Cs3SO4Cl (P-43m)

Cs3SO4Cl was derived from Cs3SO4F (P-43m; itself a constructed crystal) by replacing F by Cl.

How was it computed?
HSE06: hybrid DFT (our DFT code), gave the structure
r2SCAN: meta-GGA DFT (our DFT code), relaxed for itself
SevenNet-0: machine-learned potential, relaxed for itself

Computing times, on virtual CPUs of a shared AMD EPYC server
Method | k-points | One run
HSE06 (our DFT code) | 5×5×5 | 32 s on 4 CPUs
r2SCAN (our DFT code) | 5×5×5 | 26 s on 1 CPU
MN15-L (VASP) | 5×5×5 | not given
MS2 (VASP) | 5×5×5 | not given
DD-RSH-CAM (our DFT code) | 3×3×3 | 72 s on 1 CPU
HSE06+BSE (VASP) | 4×4×4 | not given
SevenNet-0 | n/a | under 1 s on 1 CPU
One run is the wall time to compute the 9-atom cell from scratch, at fixed geometry with those k-points, plus any analysis of its bands, orbitals and charges, which differs between methods. One run of DD-RSH-CAM (our DFT code) leaves out the run for its permittivity. The time of a method with +BSE in its name includes its semilocal bands and screening, but not the run whose gap it borrows.

A machine-learned potential finds that this structure, once disturbed, distorts and gains at least 52 meV per atom. The formation energy's elemental references include the S8 molecule.

Where are the atoms?
The crystal is cubic (P-43m). Its primitive cell in POSCAR format:
Cs3SO4Cl
1.0
6.3736 0 0
0 6.3736 0
0 0 6.3736
O Cl S Cs
4 1 1 3
Direct
0.1348 0.1348 0.1348
0.1348 0.8652 0.8652
0.8652 0.8652 0.1348
0.8652 0.1348 0.8652
0.5 0.5 0.5
0 0 0
0 0.5 0.5
0.5 0 0.5
0.5 0.5 0

What does the calculation predict?
Property | HSE06 | r2SCAN | SevenNet-0
Band gap (eV) | 5.28 | 4.40 | n/a
Formation energy (eV/atom) | −1.856 | −1.954 | −1.819
Volume per atom (Å³) | 28.77 | 28.30 | 27.81
Bulk modulus (GPa) | n/a | n/a | 29
Harmonic-mean electron mass (m_e) | n/a | 0.492 | n/a

In HSE06 the gap is direct. The hybrid DD-RSH-CAM in our DFT code disagrees on the band gap, giving 8.45 eV. MN15-L typically makes a semiconductor's gap 0.5 eV too narrow. MN15-L in the program VASP disagrees on the band gap, giving 2.80 eV. Excitons were added by the Bethe-Salpeter equation (HSE06+BSE, in VASP), on PBEsol bands moved rigidly to the gap of HSE06. In tests, such excitons' binding energies lay up to 35% above those of published calculations. The ions are held still. In a polar crystal their screening weakens the real binding, at times severalfold if it is well under 1 eV. The equation's k-mesh and limited bands can put its refractive index 5% off, or 10% near the absorption edge. HSE06's gap is often 1 to 3 eV too narrow in a wide-gap crystal, and about 1 eV in a thin film, which puts the excitons too low by as much, and an index up to 15% too high. In HSE06+BSE, the lowest direct exciton's binding energy is 1.30 eV and the mean refractive index at 589 nm is 1.63. The binding energy counts from the smallest direct gap, and that exciton is dark or weak.

What is known of its stability?
At 0 K, HSE06 finds it unstable, with imaginary vibration at the zone centre (down to 27i cm⁻¹), though local-orbital vdW-DF2 in the program SIESTA finds no imaginary vibration at the zone centre.